Relaxed structures from a DFT study of Fe on Al's site in Al2O3 (R-3c)

They can include metastable forms and reference structures, such as a clean host or a free molecule. Learned potentials proposed many of the starting structures, and made any amorphous part.

A periodic cell (Al75FeO114, charge +1, net moment 2 μB), relaxed in HSE06:
190
Lattice="4.7596 10.9917 -4.3321 7.1393 -9.6178 -4.3321 -11.8989 -1.374 -4.3321" pbc="T T T"
Al -0.001 0.001 -11.073
Al 0.001 -2.749 -10.586
Al -2.382 1.373 -10.585
Al 2.377 1.377 -10.583
O -0.924 -4.122 -9.751
O -3.108 -2.859 -9.752
O -0.729 -1.261 -9.752
O 4.028 -1.261 -9.755
O 1.456 0 -9.753
O 6.217 -0.002 -9.75
O -0.729 1.262 -9.751
O 4.029 1.26 -9.754
O -3.108 2.86 -9.751
O -0.924 4.121 -9.751
O -3.111 -5.384 -9.749
O 1.651 -2.86 -9.75
O -3.303 -0.001 -9.748
O 1.649 2.86 -9.749
O -3.11 5.387 -9.749
Al -4.759 -5.491 -8.904
Al -0.001 -5.495 -8.906
Al -2.381 -1.375 -8.909
Al 2.38 -1.374 -8.91
Al 7.137 -1.374 -8.904
Al -4.76 2.747 -8.906
Al -0.002 2.749 -8.908
Al 4.759 2.747 -8.907
Al -2.379 6.868 -8.905
Al -4.752 -8.227 -8.404
Al -2.382 -4.122 -8.425
Al 2.379 -4.123 -8.423
Al -4.762 0 -8.424
Al -0.001 0 -8.429
Al 4.76 -0.001 -8.427
Al 9.507 0.005 -8.404
Al -2.381 4.123 -8.425
Al 2.379 4.122 -8.423
Al -4.753 8.216 -8.397
O -3.842 -9.615 -7.592
O -6.407 -8.362 -7.593
O -1.654 -8.354 -7.581
O -4.028 -6.752 -7.58
O 0.729 -6.758 -7.582
O -6.217 -5.499 -7.585
O -1.457 -5.494 -7.582
O 3.303 -5.498 -7.581
O -4.033 -4.232 -7.583
O 0.729 -4.233 -7.581
O 5.49 -4.237 -7.58
O -6.419 -2.637 -7.578
O -1.653 -2.635 -7.584
O 3.107 -2.637 -7.581
O 7.87 -2.633 -7.585
O -3.839 -1.372 -7.579
O 0.921 -1.373 -7.581
O 5.681 -1.375 -7.584
O 10.446 -1.367 -7.591
O -6.417 -0.114 -7.581
O -1.651 -0.112 -7.58
O 3.108 -0.114 -7.586
O 7.863 -0.111 -7.581
O -4.032 1.483 -7.579
O 0.727 1.484 -7.581
O 5.485 1.485 -7.583
O 10.248 1.486 -7.587
O -6.217 2.746 -7.581
O -1.456 2.748 -7.583
O 3.3 2.748 -7.581
O 8.061 2.746 -7.583
O -4.031 4.006 -7.582
O 0.729 4.009 -7.58
O 5.486 4.009 -7.582
O -6.409 5.609 -7.584
O -1.651 5.608 -7.583
O 3.108 5.61 -7.582
O -3.835 6.86 -7.579
O 0.922 6.873 -7.58
O -6.409 8.135 -7.591
O -1.657 8.133 -7.588
O -4.047 9.728 -7.6
Al -0.002 -2.75 -6.751
Al -2.381 1.375 -6.751
Al 2.382 1.373 -6.752
Al -7.14 -6.871 -6.742
Al -2.377 -6.864 -6.735
Al 2.378 -6.87 -6.738
Al -4.763 -2.748 -6.741
Al 4.761 -2.749 -6.742
Al 9.519 -2.746 -6.742
Al -7.141 1.376 -6.739
Al 7.134 1.375 -6.737
Al -4.76 5.487 -6.735
Al -0.001 5.497 -6.741
Al 4.759 5.493 -6.739
Al -2.384 9.618 -6.744
Al 2.374 -9.618 -6.257
Al -4.762 -5.494 -6.257
Al 0 -5.498 -6.259
Al 4.749 -5.494 -6.257
Al -7.137 -1.366 -6.257
Al -2.389 -1.378 -6.265
Al 2.386 -1.381 -6.267
Al 7.139 -1.375 -6.258
Al -4.762 2.747 -6.259
Al 4.76 2.748 -6.259
Al -9.516 2.754 -6.258
Al 0.001 2.756 -6.264
Al -2.378 6.869 -6.257
Al 2.382 6.86 -6.257
Al 7.14 6.862 -6.258
O -10.299 -1.462 -5.452
O 4.034 -9.737 -5.419
O 1.651 -8.132 -5.416
O 6.401 -8.15 -5.445
O -0.924 -6.87 -5.415
O 3.838 -6.874 -5.416
O -3.112 -5.608 -5.414
O 1.65 -5.607 -5.415
O 6.405 -5.619 -5.411
O -5.494 -4.007 -5.418
O -0.734 -4.01 -5.416
O 4.028 -4.01 -5.416
O -8.085 -2.733 -5.411
O -3.306 -2.748 -5.416
O 1.451 -2.74 -5.404
O 6.216 -2.75 -5.417
O -5.49 -1.484 -5.415
O -0.734 -1.488 -5.416
O 4.031 -1.487 -5.416
O -7.879 0.111 -5.415
O -3.095 0.111 -5.398
O 1.657 0.11 -5.42
O 6.412 0.11 -5.414
O -10.452 1.376 -5.417
O -5.683 1.371 -5.415
O -0.921 1.376 -5.413
O 3.838 1.37 -5.417
O -7.869 2.634 -5.415
O -3.106 2.638 -5.417
O 1.645 2.625 -5.402
O 6.41 2.634 -5.415
O -5.488 4.233 -5.415
O -0.729 4.235 -5.416
O 4.029 4.232 -5.415
O -3.303 5.497 -5.414
O 1.457 5.494 -5.416
O 6.215 5.496 -5.415
O -0.727 6.759 -5.417
O 4.033 6.759 -5.416
O 1.665 8.357 -5.411
O 6.414 8.367 -5.42
O 3.854 9.625 -5.432
Al 4.742 -8.252 -4.565
Al -2.39 -4.125 -4.575
Al 2.379 -4.124 -4.574
Al -9.519 0.028 -4.558
Al -4.76 -0.001 -4.572
Al 0.006 -0.004 -4.648
Al 4.766 -0.006 -4.576
Al -2.379 4.132 -4.575
Al 2.379 4.123 -4.573
Al 4.77 8.232 -4.568
Al 2.376 -6.87 -4.091
Al -0.018 -2.774 -4.104
Al 4.762 -2.751 -4.096
Al -4.763 -2.748 -4.094
Al -7.136 1.377 -4.091
Al -2.392 1.403 -4.107
Al 2.408 1.373 -4.108
Al 0 5.499 -4.095
Al 4.76 5.492 -4.091
O 3.109 -2.863 -3.252
O 0.734 -1.251 -3.258
O -6.217 0 -3.251
O 3.107 -5.385 -3.25
O 0.921 -4.119 -3.247
O -1.652 -2.855 -3.248
O -4.029 -1.262 -3.249
O -1.433 -0.012 -3.238
O 3.292 -0.002 -3.246
O -4.025 1.26 -3.248
O 0.708 1.264 -3.249
O -1.649 2.857 -3.248
O 3.103 2.856 -3.248
O 0.922 4.124 -3.249
O 3.108 5.383 -3.25
Al -2.401 -1.396 -2.392
Al 2.404 -1.392 -2.41
Al -0.007 2.78 -2.397
Fe 0.009 0.008 -2.006

A periodic cell (Al75FeO114, charge +1, net moment 4 μB), relaxed in HSE06:
190
Lattice="4.7596 10.9917 -4.3321 7.1393 -9.6178 -4.3321 -11.8989 -1.374 -4.3321" pbc="T T T"
Al -0.003 0 -11.07
Al -0.004 -2.752 -10.577
Al -2.381 1.37 -10.58
Al 2.377 1.376 -10.58
O 4.027 -1.262 -9.755
O 1.455 0 -9.753
O -0.728 1.262 -9.753
O 4.029 1.261 -9.754
O -3.107 2.86 -9.752
O 1.65 2.861 -9.751
O -0.924 4.121 -9.756
O -3.107 -5.387 -9.746
O -0.922 -4.124 -9.739
O -3.109 -2.862 -9.742
O 1.65 -2.86 -9.748
O -0.729 -1.261 -9.747
O -3.301 -0.002 -9.746
O 6.213 -0.001 -9.748
O -3.109 5.388 -9.749
Al -4.756 -5.493 -8.906
Al 0.001 -5.496 -8.901
Al -2.381 -1.375 -8.903
Al 2.38 -1.375 -8.909
Al 7.126 -1.378 -8.901
Al -4.758 2.747 -8.905
Al 4.758 2.748 -8.906
Al -0.001 2.75 -8.91
Al -2.377 6.867 -8.904
Al -4.745 -8.218 -8.405
Al -2.378 -4.121 -8.418
Al 2.381 -4.124 -8.42
Al -4.76 0 -8.421
Al 0 0 -8.426
Al 4.76 0 -8.425
Al 9.506 -0.021 -8.4
Al -2.38 4.123 -8.426
Al 2.38 4.123 -8.422
Al -4.754 8.214 -8.39
O -3.842 -9.614 -7.594
O -6.405 -8.367 -7.597
O -1.65 -8.352 -7.581
O -4.023 -6.75 -7.58
O 0.732 -6.756 -7.579
O -6.214 -5.502 -7.588
O -1.454 -5.493 -7.577
O 3.307 -5.5 -7.579
O -4.032 -4.232 -7.58
O 0.733 -4.232 -7.574
O 5.492 -4.24 -7.579
O -6.416 -2.637 -7.577
O -1.65 -2.632 -7.575
O 3.108 -2.638 -7.579
O 7.866 -2.636 -7.578
O -3.836 -1.37 -7.575
O 0.923 -1.373 -7.581
O 5.679 -1.376 -7.582
O 10.441 -1.383 -7.567
O -6.413 -0.113 -7.579
O -1.649 -0.112 -7.578
O 3.109 -0.113 -7.588
O 7.862 -0.114 -7.576
O -4.029 1.483 -7.578
O 0.728 1.486 -7.586
O 5.488 1.486 -7.583
O 10.246 1.48 -7.59
O -6.213 2.746 -7.579
O 3.306 2.748 -7.588
O 8.059 2.746 -7.578
O -1.456 2.75 -7.587
O -4.029 4.007 -7.581
O 0.727 4.012 -7.587
O 5.488 4.012 -7.58
O -6.409 5.605 -7.58
O -1.651 5.608 -7.584
O 3.108 5.61 -7.581
O -3.835 6.859 -7.577
O 0.921 6.871 -7.584
O -6.413 8.134 -7.589
O -1.658 8.132 -7.587
O -4.045 9.729 -7.596
Al -2.377 1.378 -6.75
Al 2.384 1.377 -6.755
Al -7.138 -6.872 -6.743
Al -2.374 -6.863 -6.732
Al 2.38 -6.87 -6.736
Al 4.762 -2.752 -6.741
Al 9.516 -2.753 -6.732
Al -4.759 -2.747 -6.74
Al 0.002 -2.746 -6.746
Al -7.137 1.376 -6.739
Al 7.134 1.371 -6.733
Al -4.76 5.486 -6.731
Al -0.002 5.497 -6.743
Al 4.759 5.495 -6.736
Al -2.383 9.617 -6.741
Al 2.372 -9.618 -6.254
Al -4.76 -5.492 -6.257
Al 0.002 -5.494 -6.255
Al 4.756 -5.5 -6.256
Al -7.133 -1.363 -6.258
Al -2.381 -1.374 -6.256
Al 2.389 -1.376 -6.266
Al 7.14 -1.377 -6.255
Al -4.76 2.747 -6.257
Al 4.763 2.749 -6.259
Al -9.508 2.754 -6.261
Al 0.006 2.759 -6.267
Al -2.38 6.868 -6.256
Al 2.379 6.858 -6.255
Al 7.139 6.864 -6.254
O 4.029 -9.741 -5.415
O 6.411 -8.162 -5.442
O 1.652 -8.131 -5.414
O -0.922 -6.867 -5.415
O 3.842 -6.879 -5.413
O -3.11 -5.608 -5.415
O 1.653 -5.606 -5.412
O 6.415 -5.63 -5.416
O -5.493 -4.007 -5.418
O -0.732 -4.004 -5.413
O 4.032 -4.013 -5.415
O 6.217 -2.753 -5.416
O -8.081 -2.733 -5.409
O -3.303 -2.746 -5.413
O 1.454 -2.734 -5.398
O -10.276 -1.454 -5.44
O -5.489 -1.484 -5.413
O -0.724 -1.475 -5.402
O 4.033 -1.488 -5.415
O -7.873 0.113 -5.414
O -3.095 0.112 -5.394
O 1.663 0.111 -5.428
O 6.413 0.109 -5.412
O -10.449 1.372 -5.425
O -5.679 1.372 -5.413
O -0.929 1.381 -5.424
O 3.843 1.372 -5.418
O -7.865 2.635 -5.412
O -3.107 2.64 -5.415
O 1.663 2.644 -5.435
O 6.413 2.634 -5.414
O -5.487 4.233 -5.412
O -0.728 4.234 -5.416
O 4.035 4.232 -5.416
O -3.303 5.497 -5.412
O 1.455 5.495 -5.419
O 6.218 5.497 -5.413
O 4.03 6.748 -5.412
O -0.733 6.756 -5.416
O 1.634 8.34 -5.411
O 6.41 8.371 -5.416
O 3.799 9.552 -5.398
Al -2.39 -4.125 -4.573
Al 2.382 -4.122 -4.572
Al -9.508 0.037 -4.552
Al -4.76 -0.002 -4.57
Al 0.02 0.031 -4.632
Al 4.765 -0.005 -4.575
Al -2.377 4.131 -4.575
Al 2.383 4.127 -4.58
Al 4.761 8.215 -4.554
Al 4.724 -8.259 -4.549
Al 2.373 -6.867 -4.088
Al -0.019 -2.767 -4.105
Al 4.766 -2.751 -4.097
Al -4.764 -2.749 -4.094
Al -7.13 1.379 -4.09
Al -2.394 1.402 -4.107
Al 2.407 1.388 -4.115
Al 0.001 5.503 -4.097
Al 4.761 5.487 -4.089
O 0.731 1.32 -3.333
O 3.113 2.865 -3.251
O 0.932 4.138 -3.257
O 3.108 -5.384 -3.249
O 0.921 -4.112 -3.244
O -1.653 -2.857 -3.245
O 3.113 -2.863 -3.25
O -4.034 -1.264 -3.247
O 0.743 -1.238 -3.238
O -6.217 0 -3.249
O -1.442 -0.015 -3.23
O 3.295 0.002 -3.247
O -4.025 1.26 -3.245
O -1.646 2.853 -3.246
O 3.113 5.384 -3.247
Al -2.416 -1.411 -2.381
Al 2.422 -1.392 -2.407
Al 0.02 2.781 -2.44
Fe -0.006 -0.007 -1.944

A periodic cell (Al75FeO114, net moment 5 μB), relaxed in HSE06:
190
Lattice="4.7596 10.9917 -4.3321 7.1393 -9.6178 -4.3321 -11.8989 -1.374 -4.3321" pbc="T T T"
Al -0.002 -0.001 -11.077
Al -0.007 -2.751 -10.584
Al -2.38 1.374 -10.592
Al 2.379 1.372 -10.59
O 1.456 -0.002 -9.751
O -0.729 1.261 -9.752
O 1.651 2.86 -9.751
O -0.923 4.123 -9.751
O -3.107 -5.386 -9.746
O -0.922 -4.125 -9.739
O -3.111 -2.862 -9.741
O 1.649 -2.861 -9.749
O -0.73 -1.262 -9.747
O 4.03 -1.264 -9.749
O -3.302 0 -9.749
O 6.213 0 -9.747
O 4.031 1.263 -9.749
O -3.109 2.86 -9.75
O -3.109 5.385 -9.748
Al -4.759 -5.495 -8.907
Al 0 -5.497 -8.903
Al -2.381 -1.374 -8.904
Al 2.379 -1.374 -8.908
Al 7.127 -1.38 -8.904
Al -4.758 2.748 -8.907
Al -0.001 2.748 -8.91
Al 4.759 2.749 -8.908
Al -2.377 6.868 -8.906
Al -4.759 -8.241 -8.426
Al -2.378 -4.122 -8.42
Al 2.379 -4.123 -8.423
Al -4.758 0.001 -8.424
Al -0.001 0 -8.429
Al 4.759 0.001 -8.426
Al 9.513 -0.021 -8.414
Al -2.381 4.122 -8.426
Al 2.379 4.122 -8.426
Al -4.758 8.24 -8.415
O -3.835 -9.617 -7.585
O -6.412 -8.356 -7.582
O -1.649 -8.354 -7.583
O -4.03 -6.758 -7.584
O 0.729 -6.757 -7.581
O -6.217 -5.496 -7.582
O -1.457 -5.496 -7.579
O 3.302 -5.495 -7.581
O -4.03 -4.234 -7.581
O 0.73 -4.233 -7.579
O 5.487 -4.234 -7.583
O -6.409 -2.636 -7.582
O -1.65 -2.635 -7.579
O 3.107 -2.636 -7.582
O 7.863 -2.639 -7.577
O -3.836 -1.372 -7.58
O 0.922 -1.374 -7.585
O 5.679 -1.375 -7.582
O 10.436 -1.389 -7.559
O -6.407 -0.111 -7.582
O -1.651 -0.112 -7.583
O 3.109 -0.112 -7.588
O 7.864 -0.116 -7.578
O -4.029 1.486 -7.582
O 0.728 1.486 -7.589
O 5.49 1.486 -7.583
O 10.246 1.481 -7.587
O -6.214 2.747 -7.582
O -1.458 2.75 -7.587
O 3.306 2.748 -7.59
O 8.06 2.747 -7.583
O -4.031 4.01 -7.582
O 0.726 4.012 -7.588
O 5.489 4.011 -7.582
O -6.412 5.602 -7.58
O -1.653 5.607 -7.584
O 3.107 5.607 -7.583
O -3.838 6.868 -7.581
O 0.921 6.867 -7.586
O -6.415 8.13 -7.585
O -1.651 8.131 -7.582
O -4.029 9.729 -7.578
Al 2.381 1.376 -6.751
Al -7.14 -6.87 -6.741
Al -2.379 -6.87 -6.74
Al 2.38 -6.868 -6.738
Al 9.514 -2.756 -6.732
Al -4.758 -2.748 -6.739
Al 0.001 -2.745 -6.741
Al 4.759 -2.749 -6.739
Al -7.137 1.374 -6.74
Al -2.378 1.376 -6.744
Al 7.139 1.373 -6.739
Al -4.761 5.494 -6.738
Al -0.002 5.496 -6.741
Al 4.758 5.496 -6.739
Al -2.379 9.617 -6.739
Al 2.378 -9.618 -6.257
Al -4.76 -5.496 -6.26
Al 0 -5.494 -6.257
Al 4.761 -5.497 -6.257
Al -7.135 -1.37 -6.258
Al -2.378 -1.372 -6.256
Al 2.382 -1.373 -6.262
Al 7.139 -1.375 -6.256
Al -9.516 2.747 -6.263
Al -4.759 2.748 -6.259
Al 4.763 2.748 -6.261
Al 0.003 2.752 -6.264
Al -2.382 6.869 -6.259
Al 2.376 6.867 -6.255
Al 7.138 6.872 -6.257
O 4.028 -9.735 -5.417
O 1.65 -8.131 -5.416
O 6.406 -8.101 -5.408
O -0.922 -6.869 -5.417
O 3.835 -6.87 -5.415
O -3.108 -5.608 -5.418
O 1.65 -5.605 -5.414
O 6.413 -5.603 -5.419
O -5.487 -4.01 -5.417
O -0.73 -4.007 -5.415
O 4.03 -4.01 -5.416
O -8.055 -2.749 -5.415
O -3.301 -2.747 -5.416
O 1.456 -2.743 -5.412
O 6.216 -2.748 -5.415
O -10.206 -1.477 -5.411
O -5.486 -1.485 -5.415
O -0.724 -1.479 -5.413
O 4.032 -1.486 -5.417
O -7.862 0.115 -5.415
O -3.107 0.113 -5.413
O 1.658 0.113 -5.43
O 6.412 0.112 -5.415
O -10.438 1.374 -5.424
O -5.679 1.375 -5.415
O -0.93 1.378 -5.429
O 3.843 1.373 -5.421
O -7.866 2.636 -5.416
O -3.11 2.639 -5.417
O 1.666 2.648 -5.444
O 6.412 2.636 -5.417
O -5.489 4.233 -5.415
O -0.729 4.232 -5.418
O 4.034 4.23 -5.418
O -3.305 5.496 -5.416
O 1.454 5.495 -5.418
O 6.218 5.496 -5.416
O 4.028 6.743 -5.413
O -0.736 6.753 -5.415
O 1.62 8.337 -5.417
O 6.408 8.36 -5.414
O 3.773 9.528 -5.384
Al 4.753 -8.25 -4.573
Al -2.383 -4.123 -4.573
Al 2.38 -4.12 -4.572
Al -9.513 0.013 -4.568
Al -4.758 0 -4.572
Al 0.009 0.023 -4.59
Al 4.763 -0.002 -4.574
Al -2.38 4.125 -4.574
Al 2.38 4.124 -4.579
Al 4.756 8.222 -4.562
Al 2.379 -6.868 -4.092
Al -0.008 -2.751 -4.098
Al -4.76 -2.748 -4.092
Al 4.761 -2.748 -4.092
Al -7.135 1.375 -4.093
Al -2.387 1.385 -4.097
Al 2.397 1.385 -4.112
Al 0 5.496 -4.093
Al 4.759 5.488 -4.092
O 0.751 -1.258 -3.255
O -1.468 -0.004 -3.258
O 3.306 0.005 -3.253
O 0.739 1.325 -3.34
O -1.653 2.862 -3.252
O 3.116 2.864 -3.256
O 0.926 4.129 -3.254
O 3.107 -5.382 -3.25
O 0.92 -4.117 -3.248
O -1.654 -2.861 -3.25
O 3.11 -2.858 -3.248
O -4.033 -1.263 -3.249
O -6.216 0 -3.249
O -4.032 1.264 -3.25
O 3.11 5.382 -3.249
Al -2.392 -1.388 -2.392
Al 2.397 -1.37 -2.399
Al 0.008 2.749 -2.422
Fe 0 -0.026 -1.94

A periodic cell (Al75FeO114, net moment 5 μB), relaxed in HSE06:
190
Lattice="4.7596 10.9917 -4.3321 7.1393 -9.6178 -4.3321 -11.8989 -1.374 -4.3321" pbc="T T T"
Al -0.002 0 -11.076
Al -0.001 -2.748 -10.591
Al -2.38 1.372 -10.591
Al 2.379 1.372 -10.59
O -0.92 -4.131 -9.76
O -3.106 -2.863 -9.756
O -0.727 -1.259 -9.756
O -3.306 -0.001 -9.756
O -0.722 1.268 -9.76
O -3.11 -5.386 -9.749
O 1.65 -2.86 -9.749
O 4.031 -1.261 -9.748
O 1.46 -0.001 -9.749
O 6.217 0 -9.75
O 4.031 1.262 -9.748
O -3.109 2.858 -9.749
O 1.652 2.856 -9.747
O -0.924 4.121 -9.749
O -3.113 5.38 -9.748
Al -4.761 -5.497 -8.905
Al 0.001 -5.496 -8.908
Al -2.38 -1.374 -8.902
Al 2.381 -1.375 -8.905
Al 7.138 -1.375 -8.906
Al -4.76 2.749 -8.905
Al -0.001 2.749 -8.908
Al 4.759 2.747 -8.904
Al -2.389 6.866 -8.906
Al -4.76 -8.245 -8.423
Al -2.38 -4.13 -8.435
Al 2.383 -4.123 -8.426
Al -4.767 0.003 -8.435
Al 0.007 0.004 -8.435
Al 4.76 0 -8.423
Al 9.519 0 -8.425
Al -2.381 4.125 -8.426
Al 2.378 4.112 -8.424
Al -4.761 8.245 -8.423
O -3.836 -9.619 -7.584
O -6.412 -8.356 -7.584
O -1.653 -8.356 -7.581
O -4.032 -6.76 -7.581
O 0.726 -6.758 -7.58
O -6.218 -5.499 -7.584
O -1.458 -5.499 -7.583
O 3.304 -5.494 -7.58
O -4.032 -4.239 -7.583
O 0.735 -4.241 -7.584
O 5.49 -4.233 -7.582
O -1.615 -2.658 -7.626
O -6.42 -2.639 -7.584
O 3.111 -2.636 -7.584
O 7.868 -2.636 -7.584
O -3.874 -1.395 -7.626
O 0.927 -1.373 -7.583
O 5.682 -1.375 -7.584
O 10.442 -1.374 -7.586
O -6.413 -0.11 -7.583
O -1.651 -0.07 -7.626
O 3.111 -0.112 -7.581
O 7.868 -0.113 -7.586
O -4.035 1.488 -7.583
O 0.731 1.487 -7.583
O 5.488 1.487 -7.584
O 10.247 1.486 -7.586
O -6.218 2.749 -7.581
O 3.303 2.746 -7.581
O 8.061 2.747 -7.584
O -1.455 2.757 -7.584
O -4.033 4.012 -7.584
O 0.729 4.008 -7.58
O 5.487 4.01 -7.58
O -6.411 5.608 -7.584
O -1.654 5.607 -7.579
O 3.108 5.602 -7.581
O -3.839 6.87 -7.582
O 0.919 6.86 -7.568
O -6.411 8.132 -7.584
O -1.656 8.131 -7.58
O -4.031 9.73 -7.58
Al -7.14 -6.872 -6.741
Al -2.382 -6.871 -6.738
Al 2.377 -6.865 -6.735
Al -4.776 -2.758 -6.748
Al 0.016 -2.758 -6.748
Al 4.761 -2.748 -6.741
Al 9.52 -2.747 -6.744
Al -7.139 1.376 -6.738
Al -2.38 1.393 -6.748
Al 2.381 1.372 -6.739
Al 7.14 1.372 -6.744
Al -4.761 5.497 -6.741
Al -0.003 5.491 -6.735
Al 4.76 5.493 -6.737
Al -2.382 9.618 -6.737
Al 2.381 -9.614 -6.253
Al -4.762 -5.498 -6.257
Al -0.002 -5.498 -6.259
Al 4.761 -5.497 -6.258
Al -7.14 -1.372 -6.259
Al 2.382 -1.376 -6.257
Al 7.14 -1.374 -6.259
Al -9.52 2.748 -6.258
Al 0.003 2.747 -6.259
Al 4.76 2.748 -6.258
Al -4.76 2.751 -6.257
Al -2.38 6.871 -6.258
Al 2.376 6.868 -6.253
Al 7.138 6.869 -6.258
Fe -2.38 -1.374 -6.189
O 4.032 -9.73 -5.418
O 1.649 -8.132 -5.412
O 6.411 -8.133 -5.418
O -0.923 -6.872 -5.414
O 3.837 -6.869 -5.414
O -3.11 -5.62 -5.413
O 1.65 -5.611 -5.414
O 6.411 -5.609 -5.416
O -5.51 -4.02 -5.419
O -0.729 -4.009 -5.418
O 4.035 -4.012 -5.415
O -3.349 -2.823 -5.392
O 1.476 -2.762 -5.419
O -8.064 -2.746 -5.414
O 6.218 -2.748 -5.416
O -10.247 -1.485 -5.412
O -5.487 -1.487 -5.418
O -0.641 -1.489 -5.392
O 4.032 -1.488 -5.417
O -7.869 0.113 -5.414
O 1.662 0.116 -5.413
O 6.402 0.114 -5.428
O -3.15 0.189 -5.392
O -10.442 1.374 -5.416
O -5.691 1.381 -5.413
O -0.924 1.372 -5.418
O 3.84 1.376 -5.415
O -7.872 2.637 -5.415
O 1.652 2.636 -5.414
O 6.41 2.638 -5.417
O -3.106 2.659 -5.419
O -5.488 4.235 -5.417
O -0.726 4.234 -5.414
O 4.031 4.233 -5.416
O -3.303 5.501 -5.415
O 1.458 5.494 -5.412
O 6.215 5.495 -5.416
O -0.73 6.757 -5.414
O 4.03 6.758 -5.418
O 1.65 8.356 -5.418
O 6.412 8.354 -5.414
O 3.836 9.616 -5.418
Al 4.759 -8.243 -4.574
Al -2.374 -4.149 -4.558
Al 2.387 -4.129 -4.574
Al -9.52 0 -4.572
Al -4.786 0.008 -4.558
Al 0.02 0.018 -4.558
Al 4.759 -0.002 -4.576
Al -2.378 4.131 -4.574
Al 2.38 4.122 -4.572
Al 4.76 8.243 -4.574
Al 2.379 -6.872 -4.09
Al -4.77 -2.763 -4.085
Al 0.018 -2.75 -4.085
Al 4.757 -2.751 -4.094
Al -7.147 1.38 -4.091
Al -2.387 1.39 -4.085
Al 2.388 1.377 -4.091
Al 0.002 5.496 -4.09
Al 4.759 5.496 -4.091
O 3.108 -5.386 -3.25
O -1.65 -2.86 -3.257
O -4.031 -1.263 -3.257
O -1.458 0 -3.257
O 3.107 5.383 -3.252
O 0.925 -4.126 -3.247
O 3.11 -2.863 -3.247
O 0.738 -1.26 -3.236
O -6.222 0.002 -3.248
O 3.303 0.001 -3.248
O -4.038 1.269 -3.236
O 0.733 1.264 -3.248
O -1.649 2.863 -3.247
O 3.11 2.861 -3.249
O 0.923 4.121 -3.248
Al -2.38 -1.374 -2.409
Al 2.385 -1.375 -2.403
Al 0.001 2.749 -2.404
Al 0.003 -0.003 -1.92
